Relaxed surfaces of CoVO4 (Cmcm)

Miller indices refer to the conventional cell with roughly a = 5.5 Å, b = 8.1 Å, c = 5.8 Å. A slab's termination, or an adsorbate's site, needn't be the most stable one. Unless it was free, the lattice is the bulk crystal's, which may come from another functional.

A (011) slab (16 Co, 64 O and 16 V atoms), relaxed in r2SCAN+U:
96
Lattice="-10.9015 0 0 -5.4508 -9.9625 0 0 0 23.9296" pbc="T T F"
O -10.903 -8.244 7.19
O -5.455 -8.241 7.191
O -10.903 -3.498 7.414
O -5.452 -3.497 7.414
O -9.507 -0.949 7.463
O -6.845 -0.946 7.464
O -4.056 -0.948 7.463
O -1.395 -0.948 7.464
V -10.901 -1.797 7.965
V -5.45 -1.795 7.964
Co -8.176 -0.178 8.474
Co -2.725 -0.178 8.475
Co -10.903 -4.836 8.561
Co -5.453 -4.836 8.56
V -10.902 -8.181 8.77
V -5.452 -8.179 8.771
O -10.905 -6.553 9.251
O -5.453 -6.552 9.252
O -14.86 -9.021 9.424
O -12.396 -9.02 9.427
O -9.409 -9.022 9.425
O -6.945 -9.019 9.428
O -10.901 -1.891 9.638
O -5.45 -1.888 9.637
O -13.629 -6.695 9.715
O -8.178 -6.694 9.716
O -12.16 -4.238 9.736
O -9.646 -4.238 9.737
O -6.709 -4.238 9.736
O -4.196 -4.238 9.737
O -8.177 -1.536 9.67
O -2.726 -1.536 9.671
V -13.629 -5.151 10.274
V -8.178 -5.15 10.276
Co -13.629 -8.316 10.689
Co -8.178 -8.316 10.69
Co -10.903 -3.277 10.85
Co -5.452 -3.275 10.848
V -8.178 -1.532 11.326
V -2.727 -1.532 11.326
O -13.63 -9.897 11.704
O -8.179 -9.897 11.703
O -13.63 -5.228 11.911
O -8.179 -5.228 11.912
O -14.89 -7.605 11.973
O -12.371 -7.605 11.974
O -9.439 -7.605 11.974
O -6.919 -7.606 11.975
O -10.903 -4.754 12.019
O -5.453 -4.752 12.017
O -12.163 -2.376 11.955
O -9.643 -2.376 11.955
O -6.712 -2.375 11.954
O -4.192 -2.376 11.955
O -10.903 -0.084 12.225
O -5.453 -0.083 12.225
V -10.905 -8.448 12.603
V -5.453 -8.449 12.603
Co -13.63 -6.705 13.079
Co -8.179 -6.706 13.08
Co -10.904 -1.665 13.239
Co -5.453 -1.664 13.238
V -10.904 -4.831 13.655
V -5.454 -4.83 13.653
O -12.373 -5.743 14.194
O -9.436 -5.742 14.193
O -6.923 -5.742 14.193
O -3.986 -5.743 14.192
O -10.903 -3.286 14.214
O -5.454 -3.286 14.212
O -10.905 -8.443 14.258
O -5.454 -8.445 14.258
O -13.629 -8.091 14.293
O -8.179 -8.092 14.292
O -9.673 -0.96 14.504
O -6.687 -0.961 14.501
O -4.223 -0.959 14.505
O -1.236 -0.961 14.502
O -8.178 -3.429 14.678
O -2.728 -3.428 14.677
V -8.18 -1.801 15.158
V -2.73 -1.8 15.157
Co -13.631 -5.144 15.368
Co -8.179 -5.145 15.37
Co -10.907 -9.801 15.454
Co -5.455 -9.803 15.455
V -13.632 -8.183 15.965
V -8.181 -8.185 15.965
O -15.027 -9.031 16.467
O -12.237 -9.033 16.464
O -9.576 -9.031 16.466
O -6.786 -9.036 16.465
O -13.63 -6.481 16.516
O -8.178 -6.484 16.515
O -8.18 -1.739 16.738
O -2.729 -1.74 16.738

A (011) slab (16 Co, 64 O and 16 V atoms, net moment 16 μB), relaxed in r2SCAN+U:
96
Lattice="-10.9015 0 0 -5.4508 -9.9625 0 0 0 23.9296" pbc="T T F"
O -10.9 -8.583 7.099
O -5.451 -8.585 7.101
O -10.906 -3.517 7.274
O -5.455 -3.515 7.273
O -9.498 -0.997 7.446
O -6.862 -0.995 7.445
O -4.046 -0.996 7.446
O -1.41 -0.996 7.445
V -10.905 -1.835 7.915
V -5.455 -1.833 7.914
Co -10.904 -4.811 8.454
Co -5.451 -4.809 8.453
Co -8.18 -0.204 8.455
Co -2.728 -0.204 8.455
V -10.903 -8.282 8.641
V -5.453 -8.281 8.642
O -10.907 -6.564 8.78
O -5.454 -6.562 8.777
O -14.865 -9.022 9.379
O -12.394 -9.022 9.376
O -9.414 -9.022 9.379
O -6.943 -9.022 9.377
O -10.905 -1.934 9.582
O -5.454 -1.933 9.581
O -13.629 -6.672 9.722
O -8.178 -6.673 9.721
O -8.179 -1.538 9.671
O -2.727 -1.538 9.672
O -12.192 -4.206 9.79
O -9.617 -4.208 9.79
O -6.741 -4.207 9.789
O -4.166 -4.207 9.79
V -13.629 -5.116 10.309
V -8.179 -5.117 10.308
Co -13.629 -8.306 10.67
Co -8.178 -8.306 10.67
Co -10.904 -3.281 10.856
Co -5.454 -3.281 10.856
V -8.179 -1.533 11.331
V -2.727 -1.533 11.331
O -13.63 -9.894 11.687
O -8.178 -9.894 11.687
O -13.629 -5.218 11.946
O -8.179 -5.218 11.944
O -14.89 -7.617 11.955
O -12.368 -7.617 11.955
O -9.439 -7.617 11.954
O -6.917 -7.616 11.955
O -10.905 -4.762 11.985
O -5.453 -4.762 11.983
O -12.165 -2.364 11.975
O -9.643 -2.364 11.976
O -6.714 -2.364 11.974
O -4.192 -2.364 11.975
O -10.904 -0.086 12.244
O -5.452 -0.086 12.242
V -10.903 -8.447 12.599
V -5.453 -8.447 12.599
Co -13.629 -6.7 13.073
Co -8.178 -6.699 13.072
Co -10.904 -1.675 13.26
Co -5.454 -1.675 13.258
V -10.904 -4.864 13.621
V -5.453 -4.864 13.619
O -12.341 -5.774 14.14
O -9.466 -5.773 14.138
O -6.891 -5.774 14.139
O -4.015 -5.774 14.139
O -10.904 -3.308 14.209
O -5.453 -3.309 14.207
O -10.904 -8.442 14.258
O -5.453 -8.442 14.259
O -13.628 -8.047 14.348
O -8.177 -8.046 14.348
O -4.218 -0.959 14.55
O -9.668 -0.958 14.551
O -6.688 -0.958 14.552
O -1.237 -0.959 14.553
O -8.176 -3.417 15.146
O -2.726 -3.418 15.147
V -8.179 -1.699 15.287
V -2.728 -1.7 15.287
Co -10.903 -9.777 15.474
Co -5.453 -9.777 15.474
Co -13.631 -5.171 15.474
Co -8.179 -5.169 15.474
V -13.628 -8.147 16.015
V -8.177 -8.146 16.015
O -15.036 -8.984 16.483
O -12.221 -8.986 16.484
O -9.585 -8.984 16.482
O -6.771 -8.985 16.484
O -13.627 -6.465 16.656
O -8.177 -6.463 16.655
O -8.181 -1.399 16.83
O -2.731 -1.399 16.829

A (011) slab (16 Co, 64 O and 16 V atoms, net moment 10 μB), relaxed in r2SCAN+U:
96
Lattice="-10.9015 0 0 -5.4508 -9.9625 0 0 0 23.9296" pbc="T T F"
O -10.902 -8.597 7.056
O -5.446 -8.446 7.099
O -10.904 -3.49 7.258
O -5.443 -3.52 7.351
O -9.501 -0.96 7.42
O -6.855 -1.001 7.426
O -4.043 -0.99 7.434
O -1.396 -0.956 7.422
V -10.901 -1.808 7.896
V -5.445 -1.827 7.93
Co -10.905 -4.789 8.438
Co -8.17 -0.201 8.443
Co -2.725 -0.195 8.447
Co -5.46 -4.844 8.512
V -10.902 -8.272 8.592
V -5.446 -8.25 8.661
O -10.909 -6.55 8.704
O -5.431 -6.575 8.97
O -12.383 -9.015 9.342
O -9.42 -9.007 9.345
O -14.852 -9.023 9.365
O -6.948 -9.014 9.366
O -10.903 -1.924 9.561
O -5.451 -1.913 9.596
O -13.606 -6.659 9.707
O -8.197 -6.654 9.709
O -8.178 -1.615 9.704
O -2.724 -1.613 9.708
O -12.193 -4.209 9.782
O -9.625 -4.21 9.784
O -6.757 -4.203 9.785
O -4.165 -4.203 9.766
V -13.628 -5.112 10.306
V -8.19 -5.109 10.317
Co -13.62 -8.303 10.663
Co -8.185 -8.297 10.663
Co -10.907 -3.274 10.856
Co -5.455 -3.283 10.864
V -8.176 -1.543 11.346
V -2.73 -1.541 11.35
O -13.623 -9.892 11.682
O -8.188 -9.891 11.685
O -14.885 -7.601 11.946
O -12.373 -7.594 11.948
O -6.927 -7.601 11.948
O -13.634 -5.205 11.947
O -9.44 -7.599 11.951
O -8.185 -5.203 11.958
O -10.905 -4.762 11.994
O -5.457 -4.772 12.009
O -12.163 -2.366 11.988
O -9.645 -2.367 11.983
O -6.708 -2.372 11.991
O -4.197 -2.374 11.992
O -10.903 -0.078 12.24
O -5.456 -0.076 12.246
V -10.908 -8.428 12.592
V -5.454 -8.43 12.584
Co -13.633 -6.695 13.08
Co -8.181 -6.698 13.087
Co -10.905 -1.672 13.269
Co -5.453 -1.667 13.274
V -10.904 -4.861 13.634
V -5.457 -4.861 13.65
O -10.904 -8.363 14.233
O -5.457 -8.366 14.225
O -12.333 -5.779 14.159
O -9.476 -5.775 14.168
O -6.889 -5.781 14.187
O -4.02 -5.78 14.178
O -10.901 -3.314 14.234
O -5.452 -3.312 14.235
O -13.633 -8.071 14.34
O -8.181 -8.075 14.35
O -9.668 -0.963 14.566
O -6.688 -0.955 14.571
O -1.239 -0.965 14.569
O -4.221 -0.949 14.571
O -8.145 -3.413 15.003
O -2.752 -3.414 14.997
V -8.178 -1.731 15.285
V -2.734 -1.733 15.283
Co -13.627 -5.149 15.442
Co -10.905 -9.78 15.493
Co -5.454 -9.791 15.484
Co -8.186 -5.147 15.452
V -13.633 -8.171 16.006
V -8.173 -8.174 16.014
O -15.028 -9.017 16.502
O -12.232 -9.012 16.514
O -9.578 -9.01 16.515
O -6.78 -9.026 16.507
O -13.636 -6.48 16.594
O -8.163 -6.48 16.6
O -8.178 -1.514 16.843
O -2.733 -1.521 16.843

A (011) slab (16 Co, 64 O and 16 V atoms, net moment 6 μB), relaxed in r2SCAN+U:
96
Lattice="-10.9015 0 0 -5.4508 -9.9625 0 0 0 23.9296" pbc="T T F"
O -10.944 -8.604 7.062
O -5.447 -8.396 7.093
O -10.97 -3.497 7.236
O -5.394 -3.537 7.342
O -9.62 -0.965 7.36
O -6.817 -1.019 7.401
O -4.039 -0.984 7.393
O -1.453 -0.939 7.384
V -5.401 -1.862 7.909
V -10.981 -1.831 7.875
Co -10.905 -4.79 8.433
Co -8.184 -0.308 8.363
Co -2.74 -0.161 8.404
Co -5.431 -4.861 8.515
V -10.912 -8.262 8.599
V -5.447 -8.239 8.663
O -10.889 -6.538 8.698
O -5.486 -6.568 9.021
O -14.842 -8.991 9.33
O -9.414 -9.006 9.333
O -12.355 -8.983 9.366
O -6.945 -9.023 9.357
O -10.92 -1.925 9.544
O -5.431 -1.91 9.572
O -13.599 -6.654 9.696
O -8.201 -6.658 9.702
O -6.736 -4.203 9.739
O -8.193 -1.708 9.708
O -12.174 -4.215 9.782
O -9.617 -4.213 9.771
O -4.141 -4.21 9.772
O -2.734 -1.678 9.759
V -13.608 -5.117 10.31
V -8.18 -5.112 10.295
Co -13.613 -8.305 10.644
Co -8.183 -8.305 10.662
Co -5.445 -3.288 10.849
Co -10.902 -3.274 10.855
V -8.182 -1.565 11.343
V -2.735 -1.546 11.372
O -13.622 -9.905 11.643
O -8.188 -9.878 11.68
O -14.876 -7.62 11.932
O -12.368 -7.62 11.946
O -9.434 -7.596 11.939
O -6.927 -7.601 11.936
O -13.618 -5.231 11.948
O -8.174 -5.209 11.935
O -10.896 -4.765 11.995
O -5.447 -4.785 11.976
O -12.157 -2.384 11.985
O -9.651 -2.364 12.001
O -6.706 -2.39 11.97
O -4.206 -2.392 12.008
O -10.914 -0.085 12.265
O -5.446 -0.094 12.271
V -10.898 -8.434 12.582
V -5.452 -8.425 12.573
Co -13.623 -6.719 13.085
Co -8.177 -6.7 13.079
Co -10.937 -1.682 13.273
Co -5.473 -1.695 13.269
V -10.912 -4.871 13.634
V -5.437 -4.881 13.618
O -10.894 -8.295 14.214
O -5.436 -8.285 14.203
O -12.344 -5.779 14.16
O -9.468 -5.779 14.176
O -6.873 -5.785 14.159
O -4 -5.773 14.157
O -10.954 -3.329 14.231
O -5.458 -3.341 14.224
O -13.627 -8.059 14.409
O -8.181 -8.064 14.365
O -6.753 -0.999 14.489
O -1.322 -1.001 14.518
O -9.738 -0.979 14.604
O -4.269 -1.008 14.635
O -8.237 -3.427 14.852
O -2.762 -3.449 15.249
V -8.199 -1.757 15.219
V -2.742 -1.722 15.323
Co -8.165 -5.112 15.399
Co -10.899 -9.723 15.537
Co -5.467 -9.71 15.536
Co -13.624 -5.193 15.498
V -8.155 -8.076 16.04
V -13.591 -8.136 16.083
O -6.736 -8.946 16.549
O -14.934 -8.981 16.593
O -12.196 -9.043 16.575
O -9.489 -8.924 16.576
O -8.172 -6.398 16.604
O -13.59 -6.474 16.713
O -8.137 -1.594 16.79
O -2.677 -1.359 16.854

A (011) slab (16 Co, 64 O and 16 V atoms, net moment 8 μB), relaxed in r2SCAN+U:
96
Lattice="-10.9015 0 0 -5.4508 -9.9625 0 0 0 23.9296" pbc="T T F"
O -10.904 -8.363 7.084
O -5.453 -8.359 7.089
O -10.899 -3.482 7.353
O -5.454 -3.48 7.357
O -9.514 -0.938 7.412
O -6.842 -0.94 7.415
O -4.063 -0.94 7.415
O -1.391 -0.939 7.414
V -10.903 -1.8 7.929
V -5.453 -1.8 7.933
Co -8.179 -0.169 8.406
Co -2.728 -0.17 8.409
Co -10.905 -4.82 8.504
Co -5.454 -4.821 8.505
V -10.905 -8.213 8.655
V -5.454 -8.212 8.659
O -10.905 -6.556 9.034
O -5.457 -6.554 9.039
O -12.398 -9.006 9.347
O -9.414 -9.009 9.347
O -14.865 -9.008 9.351
O -6.947 -9.008 9.351
O -10.903 -1.885 9.595
O -5.451 -1.886 9.599
O -13.632 -6.653 9.687
O -8.18 -6.656 9.687
O -12.169 -4.222 9.748
O -9.639 -4.226 9.75
O -6.719 -4.222 9.747
O -4.191 -4.224 9.75
O -8.179 -1.705 9.761
O -2.727 -1.705 9.764
V -13.63 -5.118 10.282
V -8.178 -5.12 10.282
Co -13.629 -8.304 10.655
Co -8.179 -8.305 10.655
Co -10.903 -3.269 10.865
Co -5.455 -3.269 10.865
V -8.178 -1.547 11.37
V -2.729 -1.548 11.373
O -13.627 -9.877 11.67
O -8.18 -9.877 11.67
O -14.877 -7.593 11.923
O -12.379 -7.593 11.925
O -9.43 -7.596 11.924
O -6.928 -7.596 11.925
O -13.631 -5.211 11.922
O -8.178 -5.215 11.921
O -10.905 -4.767 12.008
O -5.456 -4.767 12.008
O -12.153 -2.384 12.005
O -9.653 -2.385 12.005
O -6.704 -2.385 12.004
O -4.205 -2.385 12.007
O -10.901 -0.104 12.26
O -5.454 -0.104 12.264
V -10.905 -8.433 12.56
V -5.451 -8.433 12.558
Co -13.629 -6.709 13.062
Co -8.178 -6.713 13.065
Co -10.903 -1.675 13.275
Co -5.454 -1.676 13.277
V -10.904 -4.863 13.646
V -5.454 -4.861 13.647
O -10.901 -8.276 14.169
O -5.453 -8.276 14.166
O -12.362 -5.763 14.181
O -9.443 -5.757 14.18
O -6.913 -5.76 14.183
O -3.996 -5.76 14.181
O -10.905 -3.325 14.24
O -5.456 -3.324 14.241
O -13.628 -8.095 14.325
O -8.177 -8.096 14.333
O -9.67 -0.974 14.584
O -6.687 -0.973 14.583
O -4.221 -0.971 14.582
O -1.235 -0.969 14.578
O -8.178 -3.428 14.904
O -2.729 -3.421 14.863
V -8.179 -1.768 15.277
V -2.726 -1.769 15.266
Co -13.629 -5.157 15.417
Co -8.178 -5.164 15.427
Co -10.904 -9.812 15.524
Co -5.452 -9.811 15.525
V -13.628 -8.177 15.992
V -8.177 -8.185 15.999
O -15.02 -9.032 16.514
O -12.239 -9.035 16.513
O -9.567 -9.044 16.517
O -6.79 -9.048 16.519
O -13.624 -6.497 16.571
O -8.173 -6.505 16.576
O -8.179 -1.612 16.846
O -2.723 -1.638 16.839

A (011) slab with H2O added as an adsorbate (16 Co, 2 H, 65 O and 16 V atoms, net moment 32 μB), relaxed in r2SCAN+U with the first 32 atoms held:
99
Lattice="-10.9015 0 0 -5.4508 -9.9625 0 0 0 23.9296" pbc="T T F"
O -10.948 -8.606 5.827
O -5.498 -8.604 5.827
O -10.932 -3.558 5.963
O -5.481 -3.558 5.964
O -9.593 -1.058 6.079
O -4.141 -1.059 6.082
O -6.898 -1.007 6.102
O -1.448 -1.008 6.103
V -10.939 -1.896 6.589
V -5.489 -1.897 6.59
Co -8.176 -0.286 7.135
Co -2.726 -0.284 7.136
Co -10.903 -4.822 7.195
Co -5.454 -4.822 7.196
V -10.888 -8.278 7.367
V -5.436 -8.278 7.367
O -10.874 -6.559 7.489
O -5.421 -6.559 7.492
O -14.804 -8.995 8.042
O -9.355 -8.995 8.044
O -12.319 -8.991 8.158
O -6.868 -8.991 8.158
O -10.909 -1.946 8.264
O -5.457 -1.947 8.265
O -13.604 -6.652 8.445
O -8.153 -6.653 8.445
O -12.183 -4.216 8.518
O -9.619 -4.22 8.518
O -6.734 -4.216 8.52
O -4.17 -4.22 8.519
O -8.2 -1.703 8.468
O -2.748 -1.703 8.468
V -13.626 -5.11 9.05
V -8.175 -5.11 9.048
Co -13.607 -8.299 9.402
Co -8.148 -8.298 9.402
Co -10.904 -3.28 9.59
Co -5.45 -3.28 9.592
V -8.184 -1.558 10.099
V -2.733 -1.558 10.1
O -13.629 -9.898 10.402
O -8.18 -9.897 10.403
O -14.881 -7.621 10.694
O -12.376 -7.607 10.7
O -9.429 -7.608 10.67
O -6.922 -7.61 10.714
O -13.634 -5.219 10.689
O -8.175 -5.21 10.687
O -10.905 -4.768 10.726
O -5.454 -4.767 10.731
O -12.161 -2.381 10.725
O -9.654 -2.372 10.743
O -6.704 -2.372 10.726
O -4.201 -2.372 10.749
O -10.911 -0.098 11.003
O -5.448 -0.081 11.022
V -10.896 -8.419 11.322
V -5.449 -8.444 11.356
Co -13.634 -6.708 11.829
Co -8.178 -6.701 11.822
Co -10.925 -1.681 12.017
Co -5.473 -1.68 12.024
V -10.908 -4.867 12.365
V -5.459 -4.872 12.369
O -12.351 -5.762 12.895
O -9.464 -5.757 12.89
O -6.899 -5.768 12.899
O -4.016 -5.767 12.901
O -5.431 -8.356 12.982
O -10.886 -8.27 12.955
O -10.917 -3.327 12.973
O -5.478 -3.329 12.975
O -8.181 -8.029 13.147
O -13.629 -8.028 13.176
O -9.688 -0.964 13.332
O -6.748 -0.973 13.266
O -1.318 -1.003 13.278
O -4.268 -0.979 13.384
O -8.196 -3.402 13.905
O -2.768 -3.405 13.898
V -8.185 -1.685 14.037
V -2.746 -1.695 14.058
Co -13.628 -5.147 14.206
Co -8.186 -5.14 14.206
Co -10.902 -9.677 14.294
Co -5.438 -9.796 14.41
V -13.589 -8.056 14.849
V -8.153 -8.054 14.822
O -12.176 -8.945 15.33
O -9.478 -8.933 15.344
O -6.735 -8.888 15.322
O -14.928 -8.879 15.397
O -13.585 -6.384 15.462
O -8.191 -6.388 15.451
O -8.13 -1.356 15.586
O -2.669 -1.397 15.623
O -10.893 -1.315 15.9
H -0.879 -1.29 16.298
H -10.226 -1.086 16.56

A (011) slab with H2O added as an adsorbate (16 Co, 2 H, 65 O and 16 V atoms, net moment 32 μB), relaxed in r2SCAN+U with the first 32 atoms held:
99
Lattice="-10.9015 0 0 -5.4508 -9.9625 0 0 0 23.9296" pbc="T T F"
O -10.948 -8.606 5.827
O -5.498 -8.604 5.827
O -10.932 -3.558 5.963
O -5.481 -3.558 5.964
O -9.593 -1.058 6.079
O -4.141 -1.059 6.082
O -6.898 -1.007 6.102
O -1.448 -1.008 6.103
V -10.939 -1.896 6.589
V -5.489 -1.897 6.59
Co -8.176 -0.286 7.135
Co -2.726 -0.284 7.136
Co -10.903 -4.822 7.195
Co -5.454 -4.822 7.196
V -10.888 -8.278 7.367
V -5.436 -8.278 7.367
O -10.874 -6.559 7.489
O -5.421 -6.559 7.492
O -14.804 -8.995 8.042
O -9.355 -8.995 8.044
O -12.319 -8.991 8.158
O -6.868 -8.991 8.158
O -10.909 -1.946 8.264
O -5.457 -1.947 8.265
O -13.604 -6.652 8.445
O -8.153 -6.653 8.445
O -12.183 -4.216 8.518
O -9.619 -4.22 8.518
O -6.734 -4.216 8.52
O -4.17 -4.22 8.519
O -8.2 -1.703 8.468
O -2.748 -1.703 8.468
V -13.626 -5.109 9.051
V -8.176 -5.111 9.051
Co -13.601 -8.294 9.4
Co -8.151 -8.299 9.399
Co -10.904 -3.28 9.595
Co -5.452 -3.282 9.59
V -8.185 -1.554 10.098
V -2.731 -1.558 10.099
O -13.628 -9.892 10.401
O -8.178 -9.897 10.403
O -14.877 -7.602 10.676
O -12.371 -7.593 10.699
O -9.427 -7.613 10.67
O -6.921 -7.604 10.699
O -13.638 -5.205 10.69
O -8.185 -5.217 10.691
O -10.911 -4.764 10.74
O -5.456 -4.77 10.734
O -12.152 -2.365 10.726
O -9.651 -2.37 10.748
O -6.712 -2.379 10.718
O -4.206 -2.37 10.738
O -10.888 -0.075 11.024
O -5.465 -0.082 11.007
V -10.899 -8.422 11.317
V -5.441 -8.415 11.325
Co -13.628 -6.684 11.838
Co -8.184 -6.707 11.829
Co -10.913 -1.677 12.027
Co -5.483 -1.685 12.006
V -10.918 -4.873 12.38
V -5.47 -4.871 12.373
O -9.469 -5.776 12.907
O -6.911 -5.768 12.902
O -4.027 -5.762 12.919
O -12.369 -5.737 12.916
O -10.874 -8.284 12.95
O -5.422 -8.264 12.96
O -10.894 -3.325 12.981
O -5.495 -3.325 12.966
O -13.604 -8.035 13.136
O -8.163 -8.051 13.157
O -6.76 -1.004 13.272
O -4.265 -0.982 13.324
O -1.281 -0.955 13.262
O -9.7 -0.983 13.393
O -2.686 -3.368 13.53
V -2.728 -1.725 13.948
O -8.207 -3.443 14.011
V -8.181 -1.716 14.079
Co -8.189 -5.192 14.238
Co -2.81 -5.049 14.243
Co -10.896 -9.714 14.269
Co -5.4 -9.674 14.291
V -13.546 -8.051 14.809
V -8.126 -8.133 14.828
O -12.157 -8.971 15.307
O -9.456 -9.007 15.333
O -6.726 -9.036 15.325
O -14.918 -8.846 15.346
O -13.484 -6.395 15.415
O -8.147 -6.474 15.462
O -2.752 -1.676 15.551
O -8.122 -1.345 15.61
O -4.012 -4.164 15.781
H -3.649 -3.28 15.996
H -3.919 -4.721 16.562

A (011) slab with H2O added as an adsorbate (16 Co, 2 H, 65 O and 16 V atoms, net moment 30 μB), relaxed in r2SCAN+U with the first 32 atoms held:
99
Lattice="-10.9015 0 0 -5.4508 -9.9625 0 0 0 23.9296" pbc="T T F"
O -10.948 -8.606 5.827
O -5.498 -8.604 5.827
O -10.932 -3.558 5.963
O -5.481 -3.558 5.964
O -9.593 -1.058 6.079
O -4.141 -1.059 6.082
O -6.898 -1.007 6.102
O -1.448 -1.008 6.103
V -10.939 -1.896 6.589
V -5.489 -1.897 6.59
Co -8.176 -0.286 7.135
Co -2.726 -0.284 7.136
Co -10.903 -4.822 7.195
Co -5.454 -4.822 7.196
V -10.888 -8.278 7.367
V -5.436 -8.278 7.367
O -10.874 -6.559 7.489
O -5.421 -6.559 7.492
O -14.804 -8.995 8.042
O -9.355 -8.995 8.044
O -12.319 -8.991 8.158
O -6.868 -8.991 8.158
O -10.909 -1.946 8.264
O -5.457 -1.947 8.265
O -13.604 -6.652 8.445
O -8.153 -6.653 8.445
O -12.183 -4.216 8.518
O -9.619 -4.22 8.518
O -6.734 -4.216 8.52
O -4.17 -4.22 8.519
O -8.2 -1.703 8.468
O -2.748 -1.703 8.468
V -13.626 -5.109 9.048
V -8.175 -5.111 9.048
Co -13.604 -8.299 9.399
Co -8.151 -8.299 9.401
Co -10.904 -3.281 9.594
Co -5.451 -3.278 9.593
V -8.18 -1.558 10.1
V -2.732 -1.559 10.1
O -13.626 -9.898 10.402
O -8.181 -9.899 10.404
O -14.876 -7.611 10.676
O -12.371 -7.607 10.696
O -9.435 -7.613 10.673
O -6.931 -7.605 10.7
O -13.627 -5.212 10.688
O -8.182 -5.213 10.688
O -10.904 -4.768 10.736
O -5.456 -4.767 10.725
O -12.161 -2.377 10.736
O -9.651 -2.376 10.744
O -6.704 -2.37 10.734
O -4.201 -2.372 10.748
O -10.904 -0.111 11.007
O -5.451 -0.084 11.042
V -10.899 -8.421 11.331
V -5.45 -8.444 11.331
Co -13.635 -6.705 11.815
Co -8.18 -6.706 11.818
Co -10.909 -1.68 12.023
Co -5.463 -1.686 12.038
V -10.906 -4.873 12.375
V -5.461 -4.878 12.362
O -5.445 -8.33 12.941
O -12.354 -5.767 12.902
O -9.462 -5.767 12.9
O -6.901 -5.772 12.89
O -4.016 -5.769 12.886
O -10.898 -8.265 12.967
O -10.908 -3.329 12.977
O -5.47 -3.339 12.979
O -13.647 -8.046 13.136
O -8.167 -8.046 13.134
O -9.664 -0.972 13.344
O -6.725 -0.994 13.318
O -1.272 -0.973 13.343
O -4.238 -0.994 13.377
O -8.191 -3.423 13.943
O -2.746 -3.413 13.918
V -8.17 -1.707 14.078
V -2.748 -1.703 14.088
Co -13.644 -5.163 14.209
Co -8.174 -5.171 14.22
Co -10.903 -9.649 14.319
Co -5.452 -9.893 14.353
V -13.68 -8.103 14.802
V -8.112 -8.107 14.803
O -15.033 -8.975 15.309
O -12.267 -8.952 15.302
O -9.478 -8.97 15.323
O -6.734 -8.968 15.307
O -13.69 -6.436 15.431
O -8.126 -6.439 15.442
O -8.124 -1.386 15.63
O -2.741 -1.419 15.649
O -10.901 -1.374 15.968
H -0.833 -1.225 16.437
H -10.171 -1.121 16.548

A (011) slab with H2O added as an adsorbate (16 Co, 2 H, 65 O and 16 V atoms, net moment 28 μB), relaxed in r2SCAN+U with the first 32 atoms held:
99
Lattice="-10.9015 0 0 -5.4508 -9.9625 0 0 0 23.9296" pbc="T T F"
O -10.948 -8.606 5.827
O -5.498 -8.604 5.827
O -10.932 -3.558 5.963
O -5.481 -3.558 5.964
O -9.593 -1.058 6.079
O -4.141 -1.059 6.082
O -6.898 -1.007 6.102
O -1.448 -1.008 6.103
V -10.939 -1.896 6.589
V -5.489 -1.897 6.59
Co -8.176 -0.286 7.135
Co -2.726 -0.284 7.136
Co -10.903 -4.822 7.195
Co -5.454 -4.822 7.196
V -10.888 -8.278 7.367
V -5.436 -8.278 7.367
O -10.874 -6.559 7.489
O -5.421 -6.559 7.492
O -14.804 -8.995 8.042
O -9.355 -8.995 8.044
O -12.319 -8.991 8.158
O -6.868 -8.991 8.158
O -10.909 -1.946 8.264
O -5.457 -1.947 8.265
O -13.604 -6.652 8.445
O -8.153 -6.653 8.445
O -12.183 -4.216 8.518
O -9.619 -4.22 8.518
O -6.734 -4.216 8.52
O -4.17 -4.22 8.519
O -8.2 -1.703 8.468
O -2.748 -1.703 8.468
V -13.626 -5.108 9.052
V -8.176 -5.111 9.052
Co -13.601 -8.29 9.399
Co -8.15 -8.299 9.398
Co -10.904 -3.278 9.596
Co -5.452 -3.283 9.59
V -2.731 -1.557 10.098
V -8.184 -1.549 10.097
O -13.628 -9.887 10.398
O -8.177 -9.896 10.403
O -14.879 -7.594 10.67
O -12.37 -7.58 10.697
O -9.426 -7.61 10.667
O -6.921 -7.602 10.697
O -13.639 -5.202 10.691
O -8.185 -5.216 10.692
O -12.148 -2.36 10.725
O -9.648 -2.368 10.745
O -6.715 -2.381 10.713
O -4.209 -2.366 10.728
O -10.917 -4.759 10.758
O -5.449 -4.767 10.751
O -10.886 -0.073 11.022
O -5.47 -0.08 10.994
V -10.9 -8.421 11.309
V -5.44 -8.412 11.322
Co -13.633 -6.681 11.838
Co -8.183 -6.706 11.829
Co -10.904 -1.672 12.024
Co -5.487 -1.682 11.994
V -10.92 -4.863 12.397
V -5.461 -4.865 12.391
O -10.867 -8.283 12.941
O -9.476 -5.774 12.909
O -6.906 -5.767 12.905
O -5.424 -8.26 12.956
O -12.398 -5.715 12.959
O -4.004 -5.747 12.954
O -10.864 -3.321 12.988
O -5.508 -3.316 12.966
O -13.601 -8.066 13.083
O -8.162 -8.058 13.149
O -2.694 -3.374 13.305
O -6.759 -1.012 13.266
O -4.257 -0.985 13.285
O -1.266 -0.968 13.26
O -9.688 -0.982 13.386
V -2.728 -1.785 13.862
O -8.202 -3.454 14.046
V -8.176 -1.722 14.079
Co -2.749 -5.006 14.16
Co -10.895 -9.725 14.259
Co -5.376 -9.667 14.293
Co -8.187 -5.207 14.25
V -8.124 -8.163 14.819
V -13.532 -8.04 14.759
O -9.441 -9.055 15.324
O -6.729 -9.069 15.315
O -12.146 -8.963 15.282
O -14.913 -8.825 15.325
O -13.439 -6.398 15.319
O -8.152 -6.503 15.459
O -3.889 -4.25 15.513
O -2.795 -1.898 15.477
O -8.113 -1.327 15.604
H -3.555 -3.316 15.696
H -3.768 -4.802 16.3
